Relaxed structures from a DFT study of an adlayer of CN on Al-terminated γ-TiAl(110)

They can include metastable forms and reference structures, such as a clean host or a free molecule. Learned potentials proposed many of the starting structures, and made any amorphous part.

A slab (Al48CNTi36), relaxed in rev-vdW-DF2 with the first 48 atoms held:
86
Lattice="12.1905 0 0 -4.0635 11.2331 0 0 0 25" pbc="T T F"
Al 0 1.404 6
Al 4.064 1.404 6
Al 8.127 1.404 6
Al 0 4.212 6
Al 4.064 4.212 6
Al 8.127 4.212 6
Al 0 7.021 6
Al 4.064 7.021 6
Al 8.127 7.021 6
Al 0 9.829 6
Al 4.064 9.829 6
Al 8.127 9.829 6
Ti 2.032 0 7.404
Ti 6.095 0 7.404
Ti 10.159 0 7.404
Ti 2.032 2.808 7.404
Ti 6.095 2.808 7.404
Ti 10.159 2.808 7.404
Ti -2.032 5.617 7.404
Ti 2.032 5.617 7.404
Ti 6.095 5.617 7.404
Ti -2.032 8.425 7.404
Ti 2.032 8.425 7.404
Ti 6.095 8.425 7.404
Al 0 1.404 8.808
Al 4.064 1.404 8.808
Al 8.127 1.404 8.808
Al 0 4.212 8.808
Al 4.064 4.212 8.808
Al 8.127 4.212 8.808
Al 0 7.021 8.808
Al 4.064 7.021 8.808
Al 8.127 7.021 8.808
Al 0 9.829 8.808
Al 4.064 9.829 8.808
Al 8.127 9.829 8.808
Ti 2.032 0 10.212
Ti 6.095 0 10.212
Ti 10.159 0 10.212
Ti 2.032 2.808 10.212
Ti 6.095 2.808 10.212
Ti 10.159 2.808 10.212
Ti -2.032 5.617 10.212
Ti 2.032 5.617 10.212
Ti 6.095 5.617 10.212
Ti -2.032 8.425 10.212
Ti 2.032 8.425 10.212
Ti 6.095 8.425 10.212
Al 0.006 1.402 11.631
Al 4.05 1.387 11.611
Al 8.136 1.432 11.645
Al 0.041 4.214 11.63
Al 4.049 4.213 11.614
Al 0.003 7.011 11.633
Al 4.058 7.04 11.611
Al 8.128 7 11.645
Al -0.004 9.81 11.627
Al 8.126 9.817 11.64
Al 4.073 9.859 11.629
Al 8.097 4.211 11.673
Ti 6.066 0.01 13.029
Ti 2.047 2.779 13.028
Ti 6 2.79 13.028
Ti 2.058 5.642 13.033
Ti 6.007 5.64 13.025
Ti 6.06 8.449 13.033
Ti 2.066 8.453 13.013
Ti -2.014 11.185 13.017
Ti 10.177 0.058 13.078
Ti 10.241 2.862 13.099
Ti -1.979 5.556 13.105
Ti -2.03 8.355 13.077
Al 4.033 1.377 14.35
Al 8.081 1.438 14.339
Al 8.058 7.007 14.347
Al 0.102 1.359 14.365
Al 4.042 4.213 14.357
Al 0.095 7.049 14.358
Al 4.05 7.051 14.352
Al 0.005 9.81 14.351
Al 8.133 9.809 14.355
Al 4.062 9.87 14.356
Al 0.389 4.212 14.562
Al 7.624 4.218 14.612
N -1.43 4.213 14.847
C 9.505 4.188 14.819

A slab (Al48CNTi36), relaxed in rev-vdW-DF2 with the first 48 atoms held:
86
Lattice="12.1905 0 0 -4.0635 11.2331 0 0 0 25" pbc="T T F"
Al 0 1.404 6
Al 4.064 1.404 6
Al 8.127 1.404 6
Al 0 4.212 6
Al 4.064 4.212 6
Al 8.127 4.212 6
Al 0 7.021 6
Al 4.064 7.021 6
Al 8.127 7.021 6
Al 0 9.829 6
Al 4.064 9.829 6
Al 8.127 9.829 6
Ti 2.032 0 7.404
Ti 6.095 0 7.404
Ti 10.159 0 7.404
Ti 2.032 2.808 7.404
Ti 6.095 2.808 7.404
Ti 10.159 2.808 7.404
Ti -2.032 5.617 7.404
Ti 2.032 5.617 7.404
Ti 6.095 5.617 7.404
Ti -2.032 8.425 7.404
Ti 2.032 8.425 7.404
Ti 6.095 8.425 7.404
Al 0 1.404 8.808
Al 4.064 1.404 8.808
Al 8.127 1.404 8.808
Al 0 4.212 8.808
Al 4.064 4.212 8.808
Al 8.127 4.212 8.808
Al 0 7.021 8.808
Al 4.064 7.021 8.808
Al 8.127 7.021 8.808
Al 0 9.829 8.808
Al 4.064 9.829 8.808
Al 8.127 9.829 8.808
Ti 2.032 0 10.212
Ti 6.095 0 10.212
Ti 10.159 0 10.212
Ti 2.032 2.808 10.212
Ti 6.095 2.808 10.212
Ti 10.159 2.808 10.212
Ti -2.032 5.617 10.212
Ti 2.032 5.617 10.212
Ti 6.095 5.617 10.212
Ti -2.032 8.425 10.212
Ti 2.032 8.425 10.212
Ti 6.095 8.425 10.212
Al 0.003 1.404 11.641
Al 4.043 1.41 11.628
Al 8.114 1.41 11.647
Al 0.002 4.217 11.64
Al 4.04 4.22 11.63
Al 0.013 7.025 11.645
Al 4.056 7.039 11.635
Al 8.143 6.995 11.626
Al -0.006 9.818 11.632
Al 4.067 9.845 11.64
Al 8.156 9.813 11.612
Al 8.139 4.19 11.655
Ti 6.01 0.004 13.01
Ti 6.042 2.827 13.04
Ti 6.066 5.609 13.022
Ti -2.038 8.405 13.03
Ti 6.132 8.4 12.988
Ti 6.134 11.159 13.005
Ti 2.004 2.808 13.065
Ti -2.006 5.598 13.07
Ti 2.043 5.643 13.061
Ti 2.072 8.481 13.106
Ti -2.027 11.229 13.059
Ti 10.203 2.755 13.195
Al 8.174 9.779 14.342
Al 4.047 1.41 14.368
Al 0.054 4.246 14.386
Al 4.042 4.224 14.357
Al 8.08 4.267 14.357
Al 0.008 7.046 14.366
Al 4.114 7.042 14.377
Al 8.13 7.005 14.354
Al -0.021 9.827 14.366
Al 4.176 9.902 14.413
Al 0.03 1.353 14.451
Al 7.853 1.571 14.46
C 9.938 1.296 14.592
N 9.189 0.253 15.023

A slab (Al48C4N4Ti36), relaxed in rev-vdW-DF2 with the first 48 atoms held:
92
Lattice="12.1905 0 0 -4.0635 11.2331 0 0 0 25" pbc="T T F"
Al 0 1.404 6
Al 4.064 1.404 6
Al 8.127 1.404 6
Al 0 4.212 6
Al 4.064 4.212 6
Al 8.127 4.212 6
Al 0 7.021 6
Al 4.064 7.021 6
Al 8.127 7.021 6
Al 0 9.829 6
Al 4.064 9.829 6
Al 8.127 9.829 6
Ti 2.032 0 7.404
Ti 6.095 0 7.404
Ti 10.159 0 7.404
Ti 2.032 2.808 7.404
Ti 6.095 2.808 7.404
Ti 10.159 2.808 7.404
Ti -2.032 5.617 7.404
Ti 2.032 5.617 7.404
Ti 6.095 5.617 7.404
Ti -2.032 8.425 7.404
Ti 2.032 8.425 7.404
Ti 6.095 8.425 7.404
Al 0 1.404 8.808
Al 4.064 1.404 8.808
Al 8.127 1.404 8.808
Al 0 4.212 8.808
Al 4.064 4.212 8.808
Al 8.127 4.212 8.808
Al 0 7.021 8.808
Al 4.064 7.021 8.808
Al 8.127 7.021 8.808
Al 0 9.829 8.808
Al 4.064 9.829 8.808
Al 8.127 9.829 8.808
Ti 2.032 0 10.212
Ti 6.095 0 10.212
Ti 10.159 0 10.212
Ti 2.032 2.808 10.212
Ti 6.095 2.808 10.212
Ti 10.159 2.808 10.212
Ti -2.032 5.617 10.212
Ti 2.032 5.617 10.212
Ti 6.095 5.617 10.212
Ti -2.032 8.425 10.212
Ti 2.032 8.425 10.212
Ti 6.095 8.425 10.212
Al -0.016 1.424 11.628
Al 4.083 4.186 11.609
Al -0.005 4.26 11.608
Al 4.134 6.994 11.599
Al 8.064 6.958 11.62
Al 8.076 9.846 11.612
Al 4.114 9.864 11.604
Al 4.013 1.353 11.668
Al 8.133 1.429 11.672
Al 8.136 4.197 11.661
Al 0.039 7.058 11.651
Al -0.044 9.796 11.746
Ti 2.021 2.862 12.903
Ti 10.13 0.041 12.996
Ti 2.084 5.656 12.952
Ti -2.254 8.374 12.985
Ti 2.247 8.403 12.974
Ti 5.996 2.731 13.07
Ti 10.264 2.898 13.097
Ti 6.088 5.522 13.085
Ti 6.115 8.438 13.089
Ti 2.009 11.142 13.101
Ti -2.161 11.202 13.076
Ti -1.957 5.768 13.214
Al 3.937 4.216 14.344
Al 8.095 4.167 14.339
Al 0.161 4.262 14.35
Al 4.16 6.954 14.352
Al -0.037 1.471 14.462
Al 0.528 7.062 14.516
Al 4.277 9.818 14.509
Al 7.923 9.893 14.519
Al 8.522 1.474 14.582
Al 7.843 6.995 14.567
C 1.203 9.31 14.571
N 5.386 1.261 14.721
Al 3.543 1.526 14.673
N -2.5 6.98 14.743
N 2.43 9.79 14.659
C 6.634 1.453 14.774
C -1.338 7.675 14.764
Al -0.697 9.604 14.814
C -2.876 11.218 15.064
N -1.49 11.226 15.266

A slab (Al48C4N4Ti36), relaxed in rev-vdW-DF2 with the first 48 atoms held:
92
Lattice="12.1905 0 0 -4.0635 11.2331 0 0 0 25" pbc="T T F"
Al 0 1.404 6
Al 4.064 1.404 6
Al 8.127 1.404 6
Al 0 4.212 6
Al 4.064 4.212 6
Al 8.127 4.212 6
Al 0 7.021 6
Al 4.064 7.021 6
Al 8.127 7.021 6
Al 0 9.829 6
Al 4.064 9.829 6
Al 8.127 9.829 6
Ti 2.032 0 7.404
Ti 6.095 0 7.404
Ti 10.159 0 7.404
Ti 2.032 2.808 7.404
Ti 6.095 2.808 7.404
Ti 10.159 2.808 7.404
Ti -2.032 5.617 7.404
Ti 2.032 5.617 7.404
Ti 6.095 5.617 7.404
Ti -2.032 8.425 7.404
Ti 2.032 8.425 7.404
Ti 6.095 8.425 7.404
Al 0 1.404 8.808
Al 4.064 1.404 8.808
Al 8.127 1.404 8.808
Al 0 4.212 8.808
Al 4.064 4.212 8.808
Al 8.127 4.212 8.808
Al 0 7.021 8.808
Al 4.064 7.021 8.808
Al 8.127 7.021 8.808
Al 0 9.829 8.808
Al 4.064 9.829 8.808
Al 8.127 9.829 8.808
Ti 2.032 0 10.212
Ti 6.095 0 10.212
Ti 10.159 0 10.212
Ti 2.032 2.808 10.212
Ti 6.095 2.808 10.212
Ti 10.159 2.808 10.212
Ti -2.032 5.617 10.212
Ti 2.032 5.617 10.212
Ti 6.095 5.617 10.212
Ti -2.032 8.425 10.212
Ti 2.032 8.425 10.212
Ti 6.095 8.425 10.212
Al -0.03 1.39 11.627
Al 4.041 1.376 11.624
Al 8.168 1.431 11.63
Al 0.002 4.23 11.622
Al 4.063 4.197 11.621
Al 8.135 4.218 11.642
Al 0.041 7.047 11.63
Al 4.033 7.006 11.627
Al 8.105 6.993 11.624
Al 0.008 9.835 11.642
Al 4.065 9.847 11.622
Al 8.126 9.813 11.621
Ti 2.051 2.759 12.94
Ti 6.115 8.375 12.94
Ti 6.071 2.75 13.034
Ti 6.06 5.576 13.014
Ti -2.056 8.366 13.034
Ti -2.067 11.193 13.014
Ti 6.195 0.058 13.101
Ti 10.193 2.89 13.08
Ti 2.006 5.58 13.15
Ti -1.932 5.674 13.1
Ti 2.066 8.506 13.08
Ti 6.07 11.197 13.15
Al 0.008 1.437 14.31
Al 8.085 4.257 14.319
Al 4.071 7.054 14.31
Al -0.041 9.874 14.319
Al 0.01 4.16 14.409
Al 4.074 9.777 14.409
Al 4.269 4.392 14.464
Al 8.333 10.008 14.465
Al 8.448 1.522 14.553
C 2.168 4.145 14.573
Al 0.322 7.138 14.553
C 6.231 9.761 14.573
Al 3.475 1.359 14.701
N 5.33 1.508 14.684
Al 7.539 6.976 14.701
N 9.393 7.125 14.684
C 6.591 1.455 14.817
C -1.536 7.071 14.817
N 2.95 3.168 15.099
N 7.013 8.784 15.1

A slab (Al48C4N4Ti36), relaxed in rev-vdW-DF2 with the first 48 atoms held:
92
Lattice="12.1905 0 0 -4.0635 11.2331 0 0 0 25" pbc="T T F"
Al 0 1.404 6
Al 4.064 1.404 6
Al 8.127 1.404 6
Al 0 4.212 6
Al 4.064 4.212 6
Al 8.127 4.212 6
Al 0 7.021 6
Al 4.064 7.021 6
Al 8.127 7.021 6
Al 0 9.829 6
Al 4.064 9.829 6
Al 8.127 9.829 6
Ti 2.032 0 7.404
Ti 6.095 0 7.404
Ti 10.159 0 7.404
Ti 2.032 2.808 7.404
Ti 6.095 2.808 7.404
Ti 10.159 2.808 7.404
Ti -2.032 5.617 7.404
Ti 2.032 5.617 7.404
Ti 6.095 5.617 7.404
Ti -2.032 8.425 7.404
Ti 2.032 8.425 7.404
Ti 6.095 8.425 7.404
Al 0 1.404 8.808
Al 4.064 1.404 8.808
Al 8.127 1.404 8.808
Al 0 4.212 8.808
Al 4.064 4.212 8.808
Al 8.127 4.212 8.808
Al 0 7.021 8.808
Al 4.064 7.021 8.808
Al 8.127 7.021 8.808
Al 0 9.829 8.808
Al 4.064 9.829 8.808
Al 8.127 9.829 8.808
Ti 2.032 0 10.212
Ti 6.095 0 10.212
Ti 10.159 0 10.212
Ti 2.032 2.808 10.212
Ti 6.095 2.808 10.212
Ti 10.159 2.808 10.212
Ti -2.032 5.617 10.212
Ti 2.032 5.617 10.212
Ti 6.095 5.617 10.212
Ti -2.032 8.425 10.212
Ti 2.032 8.425 10.212
Ti 6.095 8.425 10.212
Al 0.038 4.181 11.595
Al 3.998 4.224 11.606
Al 0 7.021 11.554
Al 8.166 6.965 11.591
Al 4.024 7.077 11.591
Al 8.193 9.818 11.606
Al -0.038 9.86 11.595
Al 0.019 1.399 11.654
Al 4.044 1.41 11.653
Al 8.127 1.404 11.689
Al 8.125 4.224 11.752
Al 4.065 9.818 11.753
Ti 6.003 2.912 12.997
Ti -1.864 5.624 12.963
Ti 1.978 5.665 13.022
Ti 5.881 5.686 13.005
Ti -1.978 8.377 13.022
Ti 1.865 8.418 12.964
Ti 6.311 8.356 13.007
Ti 6.187 11.13 12.998
Ti 2.079 0.005 13.105
Ti 1.984 2.804 13.105
Ti 6.028 0.015 13.271
Ti 10.226 2.794 13.273
Al 3.953 4.299 14.348
Al 8.242 6.789 14.271
Al 0 7.021 14.346
Al 3.949 7.251 14.271
Al 8.238 9.743 14.348
Al 8.127 1.403 14.364
Al 0.109 1.324 14.465
Al 3.954 1.485 14.465
Al 0.215 4.273 14.541
C 9.267 4.614 14.501
C 2.924 9.43 14.501
Al -0.214 9.769 14.541
C 10.193 1.317 14.653
C 6.06 1.491 14.652
N 10.559 4.376 14.658
N 1.632 9.666 14.659
Al 7.353 4.291 14.786
Al 4.839 9.75 14.787
N 9.413 0.279 15.127
N 6.841 2.529 15.127

A slab (Al48C4N4Ti36), relaxed in rev-vdW-DF2 with the first 48 atoms held:
92
Lattice="12.1905 0 0 -4.0635 11.2331 0 0 0 25" pbc="T T F"
Al 0 1.404 6
Al 4.064 1.404 6
Al 8.127 1.404 6
Al 0 4.212 6
Al 4.064 4.212 6
Al 8.127 4.212 6
Al 0 7.021 6
Al 4.064 7.021 6
Al 8.127 7.021 6
Al 0 9.829 6
Al 4.064 9.829 6
Al 8.127 9.829 6
Ti 2.032 0 7.404
Ti 6.095 0 7.404
Ti 10.159 0 7.404
Ti 2.032 2.808 7.404
Ti 6.095 2.808 7.404
Ti 10.159 2.808 7.404
Ti -2.032 5.617 7.404
Ti 2.032 5.617 7.404
Ti 6.095 5.617 7.404
Ti -2.032 8.425 7.404
Ti 2.032 8.425 7.404
Ti 6.095 8.425 7.404
Al 0 1.404 8.808
Al 4.064 1.404 8.808
Al 8.127 1.404 8.808
Al 0 4.212 8.808
Al 4.064 4.212 8.808
Al 8.127 4.212 8.808
Al 0 7.021 8.808
Al 4.064 7.021 8.808
Al 8.127 7.021 8.808
Al 0 9.829 8.808
Al 4.064 9.829 8.808
Al 8.127 9.829 8.808
Ti 2.032 0 10.212
Ti 6.095 0 10.212
Ti 10.159 0 10.212
Ti 2.032 2.808 10.212
Ti 6.095 2.808 10.212
Ti 10.159 2.808 10.212
Ti -2.032 5.617 10.212
Ti 2.032 5.617 10.212
Ti 6.095 5.617 10.212
Ti -2.032 8.425 10.212
Ti 2.032 8.425 10.212
Ti 6.095 8.425 10.212
Al 0.058 1.389 11.605
Al 4.003 1.363 11.638
Al 3.992 4.235 11.627
Al 0.055 4.258 11.612
Al 8.106 6.948 11.635
Al -0.015 7.043 11.632
Al 4.055 7.06 11.608
Al 8.125 9.775 11.599
Al 4.123 9.891 11.649
Al 8.184 1.431 11.698
Al 8.091 4.181 11.69
Al -0.013 9.818 11.672
Ti -2.082 11.123 12.944
Ti 5.901 2.824 12.992
Ti 10.39 2.787 13.012
Ti 5.963 5.592 13.039
Ti 2.015 5.783 12.988
Ti -2.12 8.278 13.034
Ti 6.099 8.403 13.001
Ti 2.133 8.561 13.049
Ti 10.325 0.027 13.093
Ti 6.138 0.09 13.113
Ti 1.998 2.835 13.075
Ti 10.196 5.444 13.185
Al 8.026 6.94 14.34
Al 0.071 7.118 14.342
Al 4.082 7.064 14.348
Al 8.182 9.729 14.348
Al 0.152 1.306 14.541
Al 3.911 4.313 14.473
Al 4.45 9.883 14.53
Al 3.741 1.258 14.61
Al 8.739 1.483 14.641
Al 7.557 4.19 14.596
Al -0.547 9.764 14.63
N 5.575 1.524 14.661
C 6.834 1.911 14.653
C 9.405 3.593 14.687
N 10.643 4.095 14.722
Al 0.277 4.392 14.708
C 1.368 9.749 14.754
N 2.611 9.979 14.783
C 1.422 2.818 15.101
N 2.828 2.834 15.115

A slab (Al48C6N6Ti36), relaxed in rev-vdW-DF2 with the first 48 atoms held:
96
Lattice="12.1905 0 0 -4.0635 11.2331 0 0 0 25" pbc="T T F"
Al 0 1.404 6
Al 4.064 1.404 6
Al 8.127 1.404 6
Al 0 4.212 6
Al 4.064 4.212 6
Al 8.127 4.212 6
Al 0 7.021 6
Al 4.064 7.021 6
Al 8.127 7.021 6
Al 0 9.829 6
Al 4.064 9.829 6
Al 8.127 9.829 6
Ti 2.032 0 7.404
Ti 6.095 0 7.404
Ti 10.159 0 7.404
Ti 2.032 2.808 7.404
Ti 6.095 2.808 7.404
Ti 10.159 2.808 7.404
Ti -2.032 5.617 7.404
Ti 2.032 5.617 7.404
Ti 6.095 5.617 7.404
Ti -2.032 8.425 7.404
Ti 2.032 8.425 7.404
Ti 6.095 8.425 7.404
Al 0 1.404 8.808
Al 4.064 1.404 8.808
Al 8.127 1.404 8.808
Al 0 4.212 8.808
Al 4.064 4.212 8.808
Al 8.127 4.212 8.808
Al 0 7.021 8.808
Al 4.064 7.021 8.808
Al 8.127 7.021 8.808
Al 0 9.829 8.808
Al 4.064 9.829 8.808
Al 8.127 9.829 8.808
Ti 2.032 0 10.212
Ti 6.095 0 10.212
Ti 10.159 0 10.212
Ti 2.032 2.808 10.212
Ti 6.095 2.808 10.212
Ti 10.159 2.808 10.212
Ti -2.032 5.617 10.212
Ti 2.032 5.617 10.212
Ti 6.095 5.617 10.212
Ti -2.032 8.425 10.212
Ti 2.032 8.425 10.212
Ti 6.095 8.425 10.212
Al 0.03 1.396 11.593
Al 4.012 4.202 11.572
Al 0.035 4.292 11.605
Al 4.107 7.003 11.592
Al 8.067 9.835 11.601
Al 4.113 9.892 11.612
Al 4 1.317 11.66
Al 8.147 1.449 11.668
Al 8.123 4.191 11.749
Al 8.072 6.935 11.673
Al 0.043 7.07 11.662
Al 0.02 9.813 11.809
Ti 10.167 0.077 12.949
Ti 2.008 2.841 12.948
Ti -2.271 8.423 12.948
Ti 5.865 2.78 12.982
Ti 10.366 2.844 12.992
Ti 5.975 5.512 12.973
Ti 2.061 5.659 13.039
Ti 2.271 8.401 12.952
Ti 6.076 8.428 13.086
Ti -2.167 11.177 13.09
Ti 6.198 0.074 13.36
Ti -1.74 5.847 13.523
Al 0.016 1.389 14.43
Al 3.931 4.221 14.356
Al 0.286 4.144 14.53
Al 4.109 6.924 14.521
Al 0.547 7.13 14.548
C 1.234 9.314 14.5
Al 8.676 1.517 14.555
C 9.323 3.66 14.606
N 2.522 9.728 14.585
N 5.551 1.36 14.731
Al 3.67 1.506 14.668
C 6.764 1.983 14.698
Al 7.386 4.088 14.688
N 10.55 4.223 14.662
Al 7.753 6.835 14.667
N 9.556 7.231 14.692
Al 4.366 9.973 14.651
Al 7.794 9.967 14.697
C -1.352 7.707 14.777
Al -0.639 9.603 14.802
C 5.408 8.357 15.112
C -2.808 11.108 15.052
N 6.809 8.367 15.193
N -1.413 11.214 15.258

A slab (Al48C6N6Ti36), relaxed in rev-vdW-DF2 with the first 48 atoms held:
96
Lattice="12.1905 0 0 -4.0635 11.2331 0 0 0 25" pbc="T T F"
Al 0 1.404 6
Al 4.064 1.404 6
Al 8.127 1.404 6
Al 0 4.212 6
Al 4.064 4.212 6
Al 8.127 4.212 6
Al 0 7.021 6
Al 4.064 7.021 6
Al 8.127 7.021 6
Al 0 9.829 6
Al 4.064 9.829 6
Al 8.127 9.829 6
Ti 2.032 0 7.404
Ti 6.095 0 7.404
Ti 10.159 0 7.404
Ti 2.032 2.808 7.404
Ti 6.095 2.808 7.404
Ti 10.159 2.808 7.404
Ti -2.032 5.617 7.404
Ti 2.032 5.617 7.404
Ti 6.095 5.617 7.404
Ti -2.032 8.425 7.404
Ti 2.032 8.425 7.404
Ti 6.095 8.425 7.404
Al 0 1.404 8.808
Al 4.064 1.404 8.808
Al 8.127 1.404 8.808
Al 0 4.212 8.808
Al 4.064 4.212 8.808
Al 8.127 4.212 8.808
Al 0 7.021 8.808
Al 4.064 7.021 8.808
Al 8.127 7.021 8.808
Al 0 9.829 8.808
Al 4.064 9.829 8.808
Al 8.127 9.829 8.808
Ti 2.032 0 10.212
Ti 6.095 0 10.212
Ti 10.159 0 10.212
Ti 2.032 2.808 10.212
Ti 6.095 2.808 10.212
Ti 10.159 2.808 10.212
Ti -2.032 5.617 10.212
Ti 2.032 5.617 10.212
Ti 6.095 5.617 10.212
Ti -2.032 8.425 10.212
Ti 2.032 8.425 10.212
Ti 6.095 8.425 10.212
Al 0.041 1.443 11.579
Al 4.073 1.376 11.629
Al 8.084 4.148 11.62
Al 4.095 4.184 11.578
Al 0.082 4.331 11.585
Al 8.091 7.043 11.631
Al 4.102 7.082 11.646
Al 8.095 9.842 11.633
Al 8.184 1.394 11.746
Al -0.091 7.017 11.696
Al -0.024 9.759 11.666
Al 4.06 9.876 11.813
Ti 2.008 0.052 12.852
Ti 2.033 2.884 12.906
Ti 10.386 3.029 12.922
Ti 6.077 5.514 12.937
Ti 2.188 5.647 12.973
Ti 10.383 0.184 13.128
Ti 6.04 2.69 13.072
Ti 6.124 8.441 13.08
Ti 9.838 5.608 13.18
Ti 1.927 8.265 13.289
Ti 1.864 11.143 13.317
Ti -2.277 8.609 13.358
Al 4.096 4.09 14.33
C 6.697 1.245 14.539
Al 3.775 1.3 14.498
Al 7.746 4.226 14.539
Al -0.512 7.072 14.529
Al -0.071 9.757 14.509
Al 0.564 4.271 14.576
N -1.308 4.53 14.561
Al 4.303 6.81 14.606
Al 7.87 6.958 14.579
Al 4.266 10.099 14.624
Al 0.379 1.461 14.722
C 1.261 6.358 14.744
C -2.186 10.171 14.692
C 9.732 3.827 14.82
N 2.453 6.994 14.768
Al 7.934 9.705 14.836
Al 9.149 1.935 14.932
N 1.967 0.3 14.978
N 7.297 2.316 14.979
C 11.069 0.187 15.107
C 6.529 8.341 15.111
N 5.135 8.44 15.073
N 9.636 0.186 15.167

A slab (Al48C6N6Ti36), relaxed in rev-vdW-DF2 with the first 48 atoms held:
96
Lattice="12.1905 0 0 -4.0635 11.2331 0 0 0 25" pbc="T T F"
Al 0 1.404 6
Al 4.064 1.404 6
Al 8.127 1.404 6
Al 0 4.212 6
Al 4.064 4.212 6
Al 8.127 4.212 6
Al 0 7.021 6
Al 4.064 7.021 6
Al 8.127 7.021 6
Al 0 9.829 6
Al 4.064 9.829 6
Al 8.127 9.829 6
Ti 2.032 0 7.404
Ti 6.095 0 7.404
Ti 10.159 0 7.404
Ti 2.032 2.808 7.404
Ti 6.095 2.808 7.404
Ti 10.159 2.808 7.404
Ti -2.032 5.617 7.404
Ti 2.032 5.617 7.404
Ti 6.095 5.617 7.404
Ti -2.032 8.425 7.404
Ti 2.032 8.425 7.404
Ti 6.095 8.425 7.404
Al 0 1.404 8.808
Al 4.064 1.404 8.808
Al 8.127 1.404 8.808
Al 0 4.212 8.808
Al 4.064 4.212 8.808
Al 8.127 4.212 8.808
Al 0 7.021 8.808
Al 4.064 7.021 8.808
Al 8.127 7.021 8.808
Al 0 9.829 8.808
Al 4.064 9.829 8.808
Al 8.127 9.829 8.808
Ti 2.032 0 10.212
Ti 6.095 0 10.212
Ti 10.159 0 10.212
Ti 2.032 2.808 10.212
Ti 6.095 2.808 10.212
Ti 10.159 2.808 10.212
Ti -2.032 5.617 10.212
Ti 2.032 5.617 10.212
Ti 6.095 5.617 10.212
Ti -2.032 8.425 10.212
Ti 2.032 8.425 10.212
Ti 6.095 8.425 10.212
Al 0.035 1.408 11.598
Al 3.99 4.196 11.594
Al 0.061 4.293 11.63
Al 4.098 7.024 11.598
Al 8.053 9.813 11.594
Al 4.125 9.909 11.63
Al 4.004 1.309 11.664
Al 8.175 1.463 11.661
Al 8.127 4.204 11.736
Al 8.067 6.926 11.664
Al 0.048 7.079 11.661
Al 0 9.82 11.737
Ti 5.879 2.799 12.943
Ti -2.249 8.415 12.943
Ti 10.212 0.108 12.979
Ti 10.366 2.867 12.98
Ti 5.949 5.495 13.004
Ti 2.085 5.725 12.979
Ti 2.239 8.483 12.98
Ti -2.179 11.112 13.003
Ti 2.007 2.79 13.059
Ti 6.07 8.406 13.059
Ti 6.392 0.135 13.473
Ti -1.736 5.752 13.475
Al 0.034 1.335 14.514
Al 3.922 4.218 14.466
Al 4.098 6.951 14.515
Al 7.986 9.835 14.466
Al 3.733 1.196 14.624
Al 8.73 1.535 14.594
C 9.392 3.665 14.642
Al 7.796 6.813 14.625
Al 0.602 7.152 14.592
C 1.264 9.283 14.64
N 5.543 1.547 14.669
C 6.824 2.004 14.68
Al 7.462 4.085 14.659
N 10.659 4.152 14.678
Al 0.344 4.339 14.67
N -2.585 7.164 14.669
C -1.304 7.621 14.68
Al -0.666 9.702 14.66
N 2.531 9.769 14.678
Al 4.408 9.956 14.671
C 1.403 2.732 15.089
N 2.807 2.749 15.116
C 5.465 8.349 15.089
N 6.87 8.367 15.116

A slab (Al48C8N8Ti36), relaxed in rev-vdW-DF2 with the first 48 atoms held:
100
Lattice="12.1905 0 0 -4.0635 11.2331 0 0 0 25" pbc="T T F"
Al 0 1.404 6
Al 4.064 1.404 6
Al 8.127 1.404 6
Al 0 4.212 6
Al 4.064 4.212 6
Al 8.127 4.212 6
Al 0 7.021 6
Al 4.064 7.021 6
Al 8.127 7.021 6
Al 0 9.829 6
Al 4.064 9.829 6
Al 8.127 9.829 6
Ti 2.032 0 7.404
Ti 6.095 0 7.404
Ti 10.159 0 7.404
Ti 2.032 2.808 7.404
Ti 6.095 2.808 7.404
Ti 10.159 2.808 7.404
Ti -2.032 5.617 7.404
Ti 2.032 5.617 7.404
Ti 6.095 5.617 7.404
Ti -2.032 8.425 7.404
Ti 2.032 8.425 7.404
Ti 6.095 8.425 7.404
Al 0 1.404 8.808
Al 4.064 1.404 8.808
Al 8.127 1.404 8.808
Al 0 4.212 8.808
Al 4.064 4.212 8.808
Al 8.127 4.212 8.808
Al 0 7.021 8.808
Al 4.064 7.021 8.808
Al 8.127 7.021 8.808
Al 0 9.829 8.808
Al 4.064 9.829 8.808
Al 8.127 9.829 8.808
Ti 2.032 0 10.212
Ti 6.095 0 10.212
Ti 10.159 0 10.212
Ti 2.032 2.808 10.212
Ti 6.095 2.808 10.212
Ti 10.159 2.808 10.212
Ti -2.032 5.617 10.212
Ti 2.032 5.617 10.212
Ti 6.095 5.617 10.212
Ti -2.032 8.425 10.212
Ti 2.032 8.425 10.212
Ti 6.095 8.425 10.212
Al 0.06 1.384 11.608
Al 3.997 4.212 11.584
Al 0.046 4.274 11.614
Al 4.123 7.001 11.608
Al 8.06 9.829 11.584
Al 4.11 9.891 11.614
Al 3.988 1.306 11.695
Al 8.152 1.451 11.661
Al 8.051 6.923 11.695
Al 0.025 7.068 11.661
Al 8.146 4.173 11.793
Al 0.019 9.789 11.793
Ti 10.166 0.066 12.95
Ti 5.777 2.793 12.996
Ti 10.392 2.782 12.967
Ti 6.003 5.478 13.041
Ti 2.039 5.682 12.95
Ti -2.35 8.409 12.996
Ti 2.265 8.399 12.967
Ti -2.124 11.094 13.041
Ti 2.028 2.822 13.089
Ti 6.092 8.438 13.089
Ti 6.283 0.163 13.441
Ti -1.845 5.779 13.441
Al 0.052 1.288 14.535
Al 8.688 1.444 14.548
C 9.374 3.638 14.547
Al 4.116 6.905 14.535
Al 0.561 7.061 14.548
C 1.247 9.254 14.547
N 10.636 4.128 14.574
Al 0.298 4.359 14.644
N 2.509 9.745 14.574
Al 4.362 9.975 14.643
C 6.766 1.988 14.72
Al 3.658 4.308 14.691
C -1.361 7.604 14.72
Al 7.722 9.924 14.691
Al 3.673 1.274 14.76
N 5.484 1.484 14.751
Al 7.494 3.859 14.759
Al 7.736 6.89 14.76
N 9.547 7.1 14.751
Al -0.633 9.476 14.759
C 5.333 5.224 14.962
C -2.794 10.841 14.962
C 1.283 2.755 15.138
C 5.347 8.372 15.137
N 2.675 2.756 15.221
N 6.738 8.373 15.221
N 6.686 5.416 15.269
N -1.441 11.033 15.269
